Relaxed structures from a DFT study of an adlayer of Cp on Al-terminated Al3Ti(110)

They can include metastable forms and reference structures, such as a clean host or a free molecule. Learned potentials proposed many of the starting structures, and made any amorphous part.

A slab (Al66C15H15Ti18), relaxed in rev-vdW-DF2 with the first 48 atoms held:
114
Lattice="10.842 0 0 -2.7105 12.9145 0 0 0 27.5" pbc="T T F"
Al 1.355 2.152 6
Al 4.066 2.152 6
Al 6.776 2.152 6
Al 9.487 2.152 6
Al -1.355 6.457 6
Al 1.355 6.457 6
Al 4.066 6.457 6
Al 6.776 6.457 6
Al -1.355 10.762 6
Al 1.355 10.762 6
Al 4.066 10.762 6
Al 6.776 10.762 6
Al 0 0 7.355
Ti 2.711 0 7.355
Al 5.421 0 7.355
Ti 8.132 0 7.355
Ti 0 4.305 7.355
Al 2.71 4.305 7.355
Ti 5.421 4.305 7.355
Al 8.132 4.305 7.355
Al 0 8.61 7.355
Ti 2.711 8.61 7.355
Al 5.421 8.61 7.355
Ti 8.131 8.61 7.355
Al 1.355 2.152 8.71
Al 4.066 2.152 8.71
Al 6.776 2.152 8.71
Al 9.487 2.152 8.71
Al -1.355 6.457 8.71
Al 1.355 6.457 8.71
Al 4.066 6.457 8.71
Al 6.776 6.457 8.71
Al -1.355 10.762 8.71
Al 1.355 10.762 8.71
Al 4.066 10.762 8.71
Al 6.776 10.762 8.71
Ti 0 0 10.066
Al 2.711 0 10.066
Ti 5.421 0 10.066
Al 8.132 0 10.066
Al 0 4.305 10.066
Ti 2.71 4.305 10.066
Al 5.421 4.305 10.066
Ti 8.132 4.305 10.066
Ti 0 8.61 10.066
Al 2.711 8.61 10.066
Ti 5.421 8.61 10.066
Al 8.131 8.61 10.066
Al 1.358 2.154 11.386
Al 4.064 2.155 11.39
Al 6.775 2.152 11.416
Al 9.492 2.153 11.414
Al 6.779 6.448 11.408
Al -1.354 6.461 11.396
Al 1.352 6.464 11.393
Al 4.063 6.456 11.403
Al -1.36 10.765 11.416
Al 1.36 10.767 11.415
Al 4.068 10.763 11.383
Al 6.772 10.763 11.381
Ti 5.413 4.283 12.739
Ti 2.706 8.619 12.743
Ti 8.131 8.606 12.746
Ti 8.132 0.009 12.77
Ti 0.008 4.31 12.766
Ti 0 12.903 12.78
Al -0.002 8.668 12.948
Al 5.422 0.005 12.989
Al 2.719 4.34 12.965
Al 8.123 4.271 12.98
Al 5.418 8.538 12.97
Al -2.708 12.907 12.985
Al 1.371 2.171 14.014
Al 4.052 2.172 14.02
Al -1.347 6.474 14.028
Al 1.338 6.481 14.026
Al 4.083 10.74 14.002
Al 6.756 10.735 14.001
Al 4.032 6.481 14.146
Al 6.796 6.464 14.149
Al 9.506 2.129 14.19
Al 6.765 2.15 14.202
Al -1.38 10.751 14.198
Al 1.374 10.764 14.191
C 4.641 6.198 16.317
C 6.103 6.155 16.323
C 8.383 2.879 16.436
H 8.593 3.947 16.403
H 6.678 5.234 16.43
H 4.011 5.312 16.427
H 0.134 8.857 16.361
C 0.069 9.943 16.424
C 9.355 1.85 16.538
C 7.09 2.265 16.463
C -1.134 10.707 16.477
C 1.164 10.846 16.506
H 1.255 0.002 16.75
H 6.507 0.107 16.726
C 8.664 0.605 16.689
C 7.297 0.854 16.658
H -0.424 2.017 16.711
H 6.164 2.8 16.677
C 4.273 7.52 16.69
C 6.551 7.45 16.697
H -2.12 10.283 16.676
H 2.196 10.55 16.699
C -0.76 12.083 16.67
C 0.625 12.167 16.683
H 3.92 0.166 16.772
H 7.595 7.748 16.793
H 3.249 7.884 16.774
H 6.427 12.543 16.777
C 5.435 8.286 16.881
H 5.466 9.349 17.113

A slab (Al66C15H15Ti18), relaxed in rev-vdW-DF2 with the first 48 atoms held:
114
Lattice="10.842 0 0 -2.7105 12.9145 0 0 0 27.5" pbc="T T F"
Al 1.355 2.152 6
Al 4.066 2.152 6
Al 6.776 2.152 6
Al 9.487 2.152 6
Al -1.355 6.457 6
Al 1.355 6.457 6
Al 4.066 6.457 6
Al 6.776 6.457 6
Al -1.355 10.762 6
Al 1.355 10.762 6
Al 4.066 10.762 6
Al 6.776 10.762 6
Al 0 0 7.355
Ti 2.711 0 7.355
Al 5.421 0 7.355
Ti 8.132 0 7.355
Ti 0 4.305 7.355
Al 2.71 4.305 7.355
Ti 5.421 4.305 7.355
Al 8.132 4.305 7.355
Al 0 8.61 7.355
Ti 2.711 8.61 7.355
Al 5.421 8.61 7.355
Ti 8.131 8.61 7.355
Al 1.355 2.152 8.71
Al 4.066 2.152 8.71
Al 6.776 2.152 8.71
Al 9.487 2.152 8.71
Al -1.355 6.457 8.71
Al 1.355 6.457 8.71
Al 4.066 6.457 8.71
Al 6.776 6.457 8.71
Al -1.355 10.762 8.71
Al 1.355 10.762 8.71
Al 4.066 10.762 8.71
Al 6.776 10.762 8.71
Ti 0 0 10.066
Al 2.711 0 10.066
Ti 5.421 0 10.066
Al 8.132 0 10.066
Al 0 4.305 10.066
Ti 2.71 4.305 10.066
Al 5.421 4.305 10.066
Ti 8.132 4.305 10.066
Ti 0 8.61 10.066
Al 2.711 8.61 10.066
Ti 5.421 8.61 10.066
Al 8.131 8.61 10.066
Al 1.353 2.146 11.378
Al 9.486 2.148 11.379
Al 4.06 2.153 11.417
Al 6.78 2.154 11.416
Al 1.361 6.455 11.42
Al 4.07 6.459 11.387
Al 6.776 6.462 11.394
Al 9.485 6.457 11.418
Al -1.352 10.758 11.419
Al 1.356 10.763 11.4
Al 4.06 10.767 11.39
Al 6.773 10.765 11.414
Ti 8.126 0 12.736
Ti -0.003 12.902 12.748
Ti 0.002 4.295 12.77
Ti 5.422 4.288 12.78
Ti 2.719 8.614 12.765
Ti 8.126 8.625 12.778
Al 5.415 0.054 12.948
Al 8.128 12.844 12.903
Al 2.713 4.297 12.984
Al 8.131 4.294 12.988
Al -0.003 8.56 12.999
Al 5.428 8.642 12.98
Al 1.344 2.108 13.997
Al 9.5 2.105 13.997
Al 4.09 6.468 14.013
Al 6.773 6.481 14.023
Al 1.353 10.775 14.037
Al 4.042 10.784 14.023
Al 4.045 2.145 14.199
Al 6.796 2.143 14.195
Al 1.382 6.43 14.201
Al 9.476 6.42 14.189
Al -1.355 10.734 14.198
Al 6.753 10.768 14.191
H -1.757 12.587 16.211
C 7.176 11.401 16.326
C -2.245 11.62 16.326
H 6.433 12.199 16.334
H 5.329 0.255 16.369
C 5.377 1.341 16.425
C -0.107 7.055 16.441
H -0.238 8.134 16.421
C 6.566 2.126 16.479
C 4.265 2.226 16.503
C -1.138 6.081 16.52
C 1.147 6.37 16.451
C -0.515 4.797 16.646
C 0.862 4.968 16.614
H 7.557 1.721 16.681
H 3.242 1.909 16.706
C 6.168 3.496 16.668
C 4.782 3.556 16.68
H 9.799 3.848 16.723
H 1.608 4.178 16.67
H 6.849 4.342 16.747
H 8.652 6.294 16.708
H 2.098 6.854 16.677
C -1.625 10.405 16.714
H 4.181 4.46 16.768
C 6.96 10.049 16.75
H 5.987 9.574 16.873
H -0.556 10.278 16.89
C 8.202 9.445 16.964
H 8.362 8.415 17.266

A slab (Al66C15H15Ti18), relaxed in rev-vdW-DF2 with the first 48 atoms held:
114
Lattice="10.842 0 0 -2.7105 12.9145 0 0 0 27.5" pbc="T T F"
Al 1.355 2.152 6
Al 4.066 2.152 6
Al 6.776 2.152 6
Al 9.487 2.152 6
Al -1.355 6.457 6
Al 1.355 6.457 6
Al 4.066 6.457 6
Al 6.776 6.457 6
Al -1.355 10.762 6
Al 1.355 10.762 6
Al 4.066 10.762 6
Al 6.776 10.762 6
Al 0 0 7.355
Ti 2.711 0 7.355
Al 5.421 0 7.355
Ti 8.132 0 7.355
Ti 0 4.305 7.355
Al 2.71 4.305 7.355
Ti 5.421 4.305 7.355
Al 8.132 4.305 7.355
Al 0 8.61 7.355
Ti 2.711 8.61 7.355
Al 5.421 8.61 7.355
Ti 8.131 8.61 7.355
Al 1.355 2.152 8.71
Al 4.066 2.152 8.71
Al 6.776 2.152 8.71
Al 9.487 2.152 8.71
Al -1.355 6.457 8.71
Al 1.355 6.457 8.71
Al 4.066 6.457 8.71
Al 6.776 6.457 8.71
Al -1.355 10.762 8.71
Al 1.355 10.762 8.71
Al 4.066 10.762 8.71
Al 6.776 10.762 8.71
Ti 0 0 10.066
Al 2.711 0 10.066
Ti 5.421 0 10.066
Al 8.132 0 10.066
Al 0 4.305 10.066
Ti 2.71 4.305 10.066
Al 5.421 4.305 10.066
Ti 8.132 4.305 10.066
Ti 0 8.61 10.066
Al 2.711 8.61 10.066
Ti 5.421 8.61 10.066
Al 8.131 8.61 10.066
Al 1.35 2.153 11.381
Al 4.06 2.155 11.415
Al 6.78 2.157 11.415
Al 9.489 2.153 11.383
Al 1.36 6.457 11.415
Al 4.068 6.459 11.386
Al 6.774 6.459 11.39
Al 9.485 6.457 11.415
Al -1.352 10.753 11.407
Al 1.356 10.765 11.396
Al 4.063 10.769 11.392
Al 6.773 10.76 11.404
Ti 8.127 0.008 12.743
Ti 8.124 8.587 12.738
Ti -0.001 12.911 12.746
Ti 0.001 4.314 12.77
Ti 5.421 4.293 12.78
Ti 2.719 8.615 12.767
Al 5.418 0.058 12.947
Al 2.713 4.296 12.984
Al 8.132 4.309 12.989
Al -0.008 8.574 12.98
Al 5.43 8.645 12.964
Al 8.128 12.843 12.972
Al 1.335 2.125 14.001
Al 9.504 2.13 14.003
Al 4.082 6.476 14.014
Al 6.763 6.477 14.02
Al 1.363 10.778 14.029
Al 4.047 10.786 14.025
Al -1.334 10.771 14.145
Al 4.041 2.14 14.198
Al 6.794 2.155 14.192
Al 1.375 6.432 14.192
Al 9.476 6.454 14.201
Al 6.742 10.783 14.15
C -2.045 10.446 16.323
C 7.336 10.492 16.313
H 5.53 0.243 16.36
C 5.475 1.329 16.424
C 0.244 7.183 16.44
H 0.447 8.253 16.408
H -1.47 9.524 16.416
H 6.704 9.606 16.427
C 4.28 2.104 16.481
C 6.58 2.223 16.503
C 1.224 6.161 16.534
C -1.044 6.561 16.469
H 3.29 1.69 16.677
H 7.608 1.916 16.698
C 4.667 3.477 16.672
C 6.053 3.548 16.683
H 9.23 4.399 16.725
C 0.541 4.911 16.684
C -0.827 5.151 16.657
H 2.285 6.335 16.71
H 8.868 7.089 16.683
C -1.594 11.738 16.702
C 6.969 11.814 16.695
H 1.02 3.937 16.768
H 3.979 4.317 16.754
H 6.646 4.457 16.77
H -0.55 12.034 16.8
H 5.945 12.176 16.78
C 8.132 12.575 16.89
H 0.034 0.723 17.128

A slab (Al66C15H15Ti18), relaxed in rev-vdW-DF2 with the first 48 atoms held:
114
Lattice="10.842 0 0 -2.7105 12.9145 0 0 0 27.5" pbc="T T F"
Al 1.355 2.152 6
Al 4.066 2.152 6
Al 6.776 2.152 6
Al 9.487 2.152 6
Al -1.355 6.457 6
Al 1.355 6.457 6
Al 4.066 6.457 6
Al 6.776 6.457 6
Al -1.355 10.762 6
Al 1.355 10.762 6
Al 4.066 10.762 6
Al 6.776 10.762 6
Al 0 0 7.355
Ti 2.711 0 7.355
Al 5.421 0 7.355
Ti 8.132 0 7.355
Ti 0 4.305 7.355
Al 2.71 4.305 7.355
Ti 5.421 4.305 7.355
Al 8.132 4.305 7.355
Al 0 8.61 7.355
Ti 2.711 8.61 7.355
Al 5.421 8.61 7.355
Ti 8.131 8.61 7.355
Al 1.355 2.152 8.71
Al 4.066 2.152 8.71
Al 6.776 2.152 8.71
Al 9.487 2.152 8.71
Al -1.355 6.457 8.71
Al 1.355 6.457 8.71
Al 4.066 6.457 8.71
Al 6.776 6.457 8.71
Al -1.355 10.762 8.71
Al 1.355 10.762 8.71
Al 4.066 10.762 8.71
Al 6.776 10.762 8.71
Ti 0 0 10.066
Al 2.711 0 10.066
Ti 5.421 0 10.066
Al 8.132 0 10.066
Al 0 4.305 10.066
Ti 2.71 4.305 10.066
Al 5.421 4.305 10.066
Ti 8.132 4.305 10.066
Ti 0 8.61 10.066
Al 2.711 8.61 10.066
Ti 5.421 8.61 10.066
Al 8.131 8.61 10.066
Al 1.352 2.151 11.416
Al 4.072 2.152 11.417
Al 6.778 2.159 11.377
Al 9.488 2.157 11.379
Al -1.352 6.454 11.415
Al 1.361 6.453 11.389
Al 4.065 6.456 11.399
Al 6.773 6.462 11.419
Al -1.355 10.758 11.393
Al 1.351 10.76 11.387
Al 4.06 10.765 11.419
Al 6.778 10.763 11.419
Ti 0.007 4.304 12.735
Ti 5.424 4.318 12.748
Ti 2.709 0.017 12.779
Ti 8.13 0.01 12.771
Ti 2.702 8.606 12.765
Ti 8.138 8.594 12.778
Al 2.717 4.25 12.948
Al 8.135 4.379 12.906
Al 0 0.01 12.987
Al 5.418 0.009 12.983
Al -0.006 8.576 12.981
Al 5.425 8.66 13
Al 6.788 2.197 13.994
Al 9.474 2.203 13.998
Al 1.381 6.436 14.021
Al 4.069 6.443 14.034
Al -1.35 10.739 14.021
Al 1.332 10.751 14.012
Al 1.336 2.159 14.194
Al 4.087 2.161 14.2
Al -1.33 6.449 14.196
Al 6.777 6.491 14.201
Al 4.039 10.79 14.198
Al 6.788 10.796 14.192
H 7.315 4.566 16.175
C 7.739 5.558 16.322
C 9.142 5.869 16.343
C 2.729 2.961 16.425
H 2.753 4.049 16.37
H -0.911 5.118 16.378
H 5.524 9.067 16.437
C 3.862 2.101 16.497
C 1.559 2.151 16.485
C 5.455 10.152 16.45
C 4.245 10.908 16.467
C 6.542 11.069 16.502
C 4.607 12.293 16.608
C 5.991 12.388 16.624
H 6.616 0.209 16.662
H 9.282 0.392 16.686
C 1.987 0.79 16.67
C 3.374 0.76 16.676
H 4.877 2.442 16.701
H 0.559 2.534 16.686
C 7.033 6.73 16.693
H 3.266 10.481 16.689
H 7.579 10.801 16.702
C 9.262 7.231 16.78
H -1.385 12.843 16.75
H 1.286 12.785 16.761
H 5.958 6.786 16.864
H -0.641 7.768 16.918
C 7.984 7.75 16.973
H 7.751 8.764 17.285

A slab (Al66C20H20Ti18), relaxed in rev-vdW-DF2 with the first 48 atoms held:
124
Lattice="10.842 0 0 -2.7105 12.9145 0 0 0 27.5" pbc="T T F"
Al 1.355 2.152 6
Al 4.066 2.152 6
Al 6.776 2.152 6
Al 9.487 2.152 6
Al -1.355 6.457 6
Al 1.355 6.457 6
Al 4.066 6.457 6
Al 6.776 6.457 6
Al -1.355 10.762 6
Al 1.355 10.762 6
Al 4.066 10.762 6
Al 6.776 10.762 6
Al 0 0 7.355
Ti 2.711 0 7.355
Al 5.421 0 7.355
Ti 8.132 0 7.355
Ti 0 4.305 7.355
Al 2.71 4.305 7.355
Ti 5.421 4.305 7.355
Al 8.132 4.305 7.355
Al 0 8.61 7.355
Ti 2.711 8.61 7.355
Al 5.421 8.61 7.355
Ti 8.131 8.61 7.355
Al 1.355 2.152 8.71
Al 4.066 2.152 8.71
Al 6.776 2.152 8.71
Al 9.487 2.152 8.71
Al -1.355 6.457 8.71
Al 1.355 6.457 8.71
Al 4.066 6.457 8.71
Al 6.776 6.457 8.71
Al -1.355 10.762 8.71
Al 1.355 10.762 8.71
Al 4.066 10.762 8.71
Al 6.776 10.762 8.71
Ti 0 0 10.066
Al 2.711 0 10.066
Ti 5.421 0 10.066
Al 8.132 0 10.066
Al 0 4.305 10.066
Ti 2.71 4.305 10.066
Al 5.421 4.305 10.066
Ti 8.132 4.305 10.066
Ti 0 8.61 10.066
Al 2.711 8.61 10.066
Ti 5.421 8.61 10.066
Al 8.131 8.61 10.066
Al 4.062 2.146 11.418
Al 1.347 2.15 11.382
Al 6.778 2.153 11.411
Al 9.489 2.153 11.384
Al -1.354 6.467 11.403
Al 1.356 6.462 11.395
Al 4.066 6.459 11.389
Al 6.773 6.464 11.402
Al -1.352 10.761 11.395
Al 1.359 10.767 11.385
Al 4.066 10.772 11.385
Al 6.772 10.765 11.403
Ti 8.127 0.013 12.732
Ti -0.005 4.304 12.749
Ti 8.138 8.611 12.742
Ti -0.001 12.913 12.742
Ti 5.417 4.262 12.777
Ti 2.707 8.626 12.756
Al 5.419 0.056 12.884
Al 8.134 12.871 12.931
Al 2.716 4.313 13.021
Al 8.117 4.344 13.029
Al -0.009 8.585 12.974
Al 5.435 8.608 12.985
Al 1.333 2.14 14.013
Al 9.491 2.143 14.01
Al 1.381 10.776 14.015
Al 4.063 10.788 14.018
Al 1.338 6.43 14.137
Al 4.038 6.506 14.093
Al 6.776 6.52 14.141
Al -1.317 10.776 14.131
Al 6.765 10.832 14.144
Al 4.048 2.148 14.217
Al 6.786 2.159 14.191
Al -1.353 6.457 14.17
H 6.466 0.237 15.995
H 3.828 0.589 16.217
H 4.279 5.21 16.229
C 5.99 1.183 16.25
C 4.558 1.395 16.303
C 4.737 6.201 16.26
C 6.185 6.393 16.329
C -2.002 10.607 16.345
C 7.415 10.937 16.292
C -0.957 6.58 16.385
C 0.459 6.878 16.413
H -1.603 9.595 16.439
H 6.876 5.56 16.471
H 0.878 7.884 16.451
H 6.634 10.199 16.486
C -1.086 5.174 16.635
C 1.143 5.66 16.633
H 9.117 7.32 16.604
C 7.306 12.311 16.65
C 0.187 4.62 16.748
H 8.818 4.624 16.689
C 4.137 7.397 16.72
C -1.32 11.786 16.718
H 6.371 12.869 16.697
H 2.215 5.542 16.767
H 3.071 7.595 16.792
C 6.605 2.286 16.89
H 0.415 3.564 16.884
C 6.388 7.697 16.863
H -0.243 11.868 16.857
C -2.258 12.831 16.873
H 7.678 2.407 17.046
C 4.35 2.619 17.011
H 0.691 0.95 17.122
H 7.354 8.147 17.08
C 5.149 8.315 17.058
H 3.375 3.05 17.244
C 5.594 3.163 17.346
H 4.976 9.326 17.425
H 5.758 4.102 17.867

A slab (Al66C20H20Ti18), relaxed in rev-vdW-DF2 with the first 48 atoms held:
124
Lattice="10.842 0 0 -2.7105 12.9145 0 0 0 27.5" pbc="T T F"
Al 1.355 2.152 6
Al 4.066 2.152 6
Al 6.776 2.152 6
Al 9.487 2.152 6
Al -1.355 6.457 6
Al 1.355 6.457 6
Al 4.066 6.457 6
Al 6.776 6.457 6
Al -1.355 10.762 6
Al 1.355 10.762 6
Al 4.066 10.762 6
Al 6.776 10.762 6
Al 0 0 7.355
Ti 2.711 0 7.355
Al 5.421 0 7.355
Ti 8.132 0 7.355
Ti 0 4.305 7.355
Al 2.71 4.305 7.355
Ti 5.421 4.305 7.355
Al 8.132 4.305 7.355
Al 0 8.61 7.355
Ti 2.711 8.61 7.355
Al 5.421 8.61 7.355
Ti 8.131 8.61 7.355
Al 1.355 2.152 8.71
Al 4.066 2.152 8.71
Al 6.776 2.152 8.71
Al 9.487 2.152 8.71
Al -1.355 6.457 8.71
Al 1.355 6.457 8.71
Al 4.066 6.457 8.71
Al 6.776 6.457 8.71
Al -1.355 10.762 8.71
Al 1.355 10.762 8.71
Al 4.066 10.762 8.71
Al 6.776 10.762 8.71
Ti 0 0 10.066
Al 2.711 0 10.066
Ti 5.421 0 10.066
Al 8.132 0 10.066
Al 0 4.305 10.066
Ti 2.71 4.305 10.066
Al 5.421 4.305 10.066
Ti 8.132 4.305 10.066
Ti 0 8.61 10.066
Al 2.711 8.61 10.066
Ti 5.421 8.61 10.066
Al 8.131 8.61 10.066
Al 1.356 2.144 11.377
Al 4.063 2.145 11.417
Al 6.78 2.148 11.412
Al 9.483 2.142 11.389
Al 1.356 6.456 11.407
Al 4.067 6.462 11.386
Al 6.776 6.46 11.386
Al 9.484 6.456 11.422
Al -1.353 10.76 11.409
Al 1.359 10.766 11.398
Al 4.06 10.774 11.395
Al 6.778 10.763 11.403
Ti 2.713 8.614 12.747
Ti 0 12.899 12.735
Ti 5.422 12.911 12.737
Ti -0.003 4.283 12.759
Ti 5.419 4.287 12.767
Ti 8.128 8.626 12.775
Al 5.42 0.007 12.936
Al 8.13 12.85 12.904
Al 2.711 4.279 12.978
Al 8.128 4.291 12.98
Al -0.003 8.559 13.017
Al 5.422 8.645 12.986
Al 1.338 2.096 13.998
Al 9.478 2.096 14.019
Al 4.066 6.48 14.012
Al 6.761 6.471 14.008
Al 1.37 10.738 14.139
Al 4.065 10.741 14.128
Al 4.042 2.135 14.195
Al 6.777 2.149 14.174
Al 1.37 6.401 14.157
Al 9.465 6.402 14.194
Al -1.335 10.766 14.182
Al 6.786 10.766 14.178
H 8.051 12.911 16.083
H 0.518 7.959 16.333
C 3.612 11.107 16.276
C 8.118 11.845 16.292
H 4.295 11.955 16.306
C 4.417 2.051 16.403
C -1.041 6.33 16.403
C 0.28 6.902 16.381
C 2.171 11.255 16.379
H 1.65 12.21 16.378
C 5.825 1.735 16.46
C 1.211 5.849 16.537
C 7.02 10.963 16.487
C -1.527 11.104 16.471
H 6.24 0.739 16.568
H 3.623 1.344 16.649
C 6.531 2.944 16.625
C 4.313 3.472 16.583
H 3.378 4.028 16.603
C -0.873 4.924 16.635
H 8.901 6.896 16.65
H -0.551 11.565 16.605
C 5.595 4.01 16.691
H 9.158 4.208 16.723
C 0.483 4.632 16.696
H 2.286 5.976 16.668
C 3.923 9.785 16.723
H 6.01 11.303 16.683
H 7.607 3.019 16.764
H 0.919 3.644 16.831
H 5.84 5.065 16.79
H 4.915 9.345 16.769
C 7.557 9.686 16.871
C -1.904 9.772 16.866
C 1.668 10.036 16.882
H 6.978 8.791 17.096
H -1.224 8.961 17.105
C 2.737 9.133 17.056
H 0.631 9.848 17.137
H 2.655 8.107 17.405

A slab (Al66C20H20Ti18), relaxed in rev-vdW-DF2 with the first 48 atoms held:
124
Lattice="10.842 0 0 -2.7105 12.9145 0 0 0 27.5" pbc="T T F"
Al 1.355 2.152 6
Al 4.066 2.152 6
Al 6.776 2.152 6
Al 9.487 2.152 6
Al -1.355 6.457 6
Al 1.355 6.457 6
Al 4.066 6.457 6
Al 6.776 6.457 6
Al -1.355 10.762 6
Al 1.355 10.762 6
Al 4.066 10.762 6
Al 6.776 10.762 6
Al 0 0 7.355
Ti 2.711 0 7.355
Al 5.421 0 7.355
Ti 8.132 0 7.355
Ti 0 4.305 7.355
Al 2.71 4.305 7.355
Ti 5.421 4.305 7.355
Al 8.132 4.305 7.355
Al 0 8.61 7.355
Ti 2.711 8.61 7.355
Al 5.421 8.61 7.355
Ti 8.131 8.61 7.355
Al 1.355 2.152 8.71
Al 4.066 2.152 8.71
Al 6.776 2.152 8.71
Al 9.487 2.152 8.71
Al -1.355 6.457 8.71
Al 1.355 6.457 8.71
Al 4.066 6.457 8.71
Al 6.776 6.457 8.71
Al -1.355 10.762 8.71
Al 1.355 10.762 8.71
Al 4.066 10.762 8.71
Al 6.776 10.762 8.71
Ti 0 0 10.066
Al 2.711 0 10.066
Ti 5.421 0 10.066
Al 8.132 0 10.066
Al 0 4.305 10.066
Ti 2.71 4.305 10.066
Al 5.421 4.305 10.066
Ti 8.132 4.305 10.066
Ti 0 8.61 10.066
Al 2.711 8.61 10.066
Ti 5.421 8.61 10.066
Al 8.131 8.61 10.066
Al 1.353 2.152 11.384
Al 4.067 2.151 11.406
Al 6.778 2.152 11.413
Al 9.49 2.156 11.381
Al -1.353 6.47 11.407
Al 1.357 6.466 11.414
Al 4.067 6.462 11.377
Al 6.772 6.47 11.396
Al 1.359 10.749 11.395
Al -1.349 10.758 11.398
Al 4.067 10.757 11.391
Al 6.774 10.764 11.376
Ti 2.71 0.01 12.739
Ti 8.143 0.019 12.733
Ti -0.001 4.312 12.754
Ti 5.424 4.292 12.756
Ti 2.726 8.6 12.82
Ti 8.129 8.6 12.751
Al -2.705 12.889 12.938
Al 5.428 0.036 12.959
Al 2.709 4.291 12.965
Al 8.131 4.304 12.986
Al -0.003 8.597 12.972
Al 5.434 8.645 12.965
Al 1.349 2.136 14.015
Al 9.507 2.146 14.004
Al 4.106 6.399 13.998
Al 6.773 6.468 14.034
Al -1.365 10.814 14.138
Al 1.32 10.841 14.076
Al 4.112 10.847 14.07
Al 6.785 10.813 14.083
Al 4.058 2.166 14.166
Al 6.798 2.164 14.181
Al 1.344 6.385 14.191
Al 9.469 6.431 14.167
H 2.922 8.475 15.27
C 2.83 9.461 15.755
H 0.652 9.536 16.175
C 1.604 10.059 16.203
H 4.372 0.636 16.327
C 4.854 1.612 16.339
C 3.907 10.189 16.341
C -1.869 10.79 16.329
C 6.286 1.814 16.353
C 0.855 6.616 16.404
C -0.562 6.916 16.399
H -1.004 7.91 16.433
H 7.057 9.608 16.436
H 4.936 9.837 16.367
C 7.525 10.591 16.353
H 7.01 1.009 16.474
C 4.249 2.855 16.644
C 9.586 5.705 16.631
H 1.622 7.354 16.642
H -1.18 9.994 16.614
C 6.937 11.841 16.636
C -1.649 12.169 16.642
H 3.177 3.017 16.749
C 6.504 3.186 16.692
C 0.97 5.215 16.676
H 8.505 5.613 16.73
H 5.871 12.041 16.705
H -0.675 12.653 16.696
H 7.483 3.653 16.794
C 5.266 3.82 16.838
C -0.307 4.663 16.783
H 1.914 4.68 16.759
C 7.961 12.807 16.784
H -0.539 3.61 16.933
H 10.518 0.956 16.96
H 5.108 4.877 17.041
C 1.953 11.112 17.103
C 3.339 11.197 17.177
H 1.246 11.727 17.657
H 3.895 11.9 17.795

A slab (Al66C20H20Ti18), relaxed in rev-vdW-DF2 with the first 48 atoms held:
124
Lattice="10.842 0 0 -2.7105 12.9145 0 0 0 27.5" pbc="T T F"
Al 1.355 2.152 6
Al 4.066 2.152 6
Al 6.776 2.152 6
Al 9.487 2.152 6
Al -1.355 6.457 6
Al 1.355 6.457 6
Al 4.066 6.457 6
Al 6.776 6.457 6
Al -1.355 10.762 6
Al 1.355 10.762 6
Al 4.066 10.762 6
Al 6.776 10.762 6
Al 0 0 7.355
Ti 2.711 0 7.355
Al 5.421 0 7.355
Ti 8.132 0 7.355
Ti 0 4.305 7.355
Al 2.71 4.305 7.355
Ti 5.421 4.305 7.355
Al 8.132 4.305 7.355
Al 0 8.61 7.355
Ti 2.711 8.61 7.355
Al 5.421 8.61 7.355
Ti 8.131 8.61 7.355
Al 1.355 2.152 8.71
Al 4.066 2.152 8.71
Al 6.776 2.152 8.71
Al 9.487 2.152 8.71
Al -1.355 6.457 8.71
Al 1.355 6.457 8.71
Al 4.066 6.457 8.71
Al 6.776 6.457 8.71
Al -1.355 10.762 8.71
Al 1.355 10.762 8.71
Al 4.066 10.762 8.71
Al 6.776 10.762 8.71
Ti 0 0 10.066
Al 2.711 0 10.066
Ti 5.421 0 10.066
Al 8.132 0 10.066
Al 0 4.305 10.066
Ti 2.71 4.305 10.066
Al 5.421 4.305 10.066
Ti 8.132 4.305 10.066
Ti 0 8.61 10.066
Al 2.711 8.61 10.066
Ti 5.421 8.61 10.066
Al 8.131 8.61 10.066
Al 1.355 2.156 11.387
Al 4.063 2.155 11.384
Al 6.772 2.151 11.414
Al 9.488 2.151 11.409
Al -1.351 6.461 11.397
Al 1.351 6.471 11.407
Al 4.07 6.462 11.388
Al 6.779 6.454 11.391
Al -1.357 10.754 11.417
Al 1.357 10.758 11.409
Al 4.066 10.758 11.387
Al 6.774 10.759 11.377
Ti 0.003 4.31 12.746
Ti 5.415 4.29 12.737
Ti 2.713 8.617 12.736
Ti 8.133 8.595 12.743
Ti -0.004 12.899 12.769
Ti 5.416 12.905 12.76
Al 0.003 8.608 12.948
Al 5.425 8.559 12.934
Al 8.124 4.253 13
Al 2.715 4.354 12.993
Al 2.704 12.91 12.98
Al 8.132 12.899 12.982
Al 1.349 2.184 14.014
Al 4.041 2.169 14.006
Al 4.066 10.731 14.016
Al 6.757 10.731 14.002
Al -1.335 6.413 14.124
Al 4.082 6.502 14.129
Al 6.808 6.466 14.117
Al 6.747 2.116 14.19
Al 9.49 2.103 14.168
Al 1.358 6.435 14.171
Al -1.378 10.747 14.195
Al 1.361 10.758 14.167
H 8.608 3.768 16.32
C 6.104 6.303 16.345
C 4.662 6.545 16.328
C 1.05 6.695 16.337
H -0.823 7.956 16.336
C 7.031 2.17 16.419
C 8.357 2.715 16.386
H 6.547 5.31 16.445
C -0.375 6.97 16.417
H 1.807 7.47 16.449
C 0.451 10.32 16.439
C -0.963 10.622 16.401
C 9.272 1.644 16.543
H 0.883 9.327 16.522
H 6.139 2.76 16.638
H 3.942 5.757 16.559
H -1.748 9.903 16.641
C 1.143 11.537 16.617
C -1.082 12.038 16.602
H -2.023 12.585 16.639
C 8.519 0.444 16.722
C 7.169 0.762 16.668
H 10.348 1.748 16.679
C 6.728 7.53 16.669
C 4.485 7.92 16.669
H 3.533 8.441 16.749
H 2.22 11.623 16.739
C 0.196 12.59 16.706
H 6.341 0.066 16.768
H 3.14 0.732 16.815
C 1.224 5.349 16.807
H 7.798 7.693 16.767
C 5.735 8.52 16.832
H 2.171 4.819 16.892
C -1.006 5.808 16.893
H 6.228 12.363 16.854
H 5.915 9.573 17.044
C -0.02 4.813 17.114
H 8.775 5.714 17.114
H -0.204 3.807 17.48
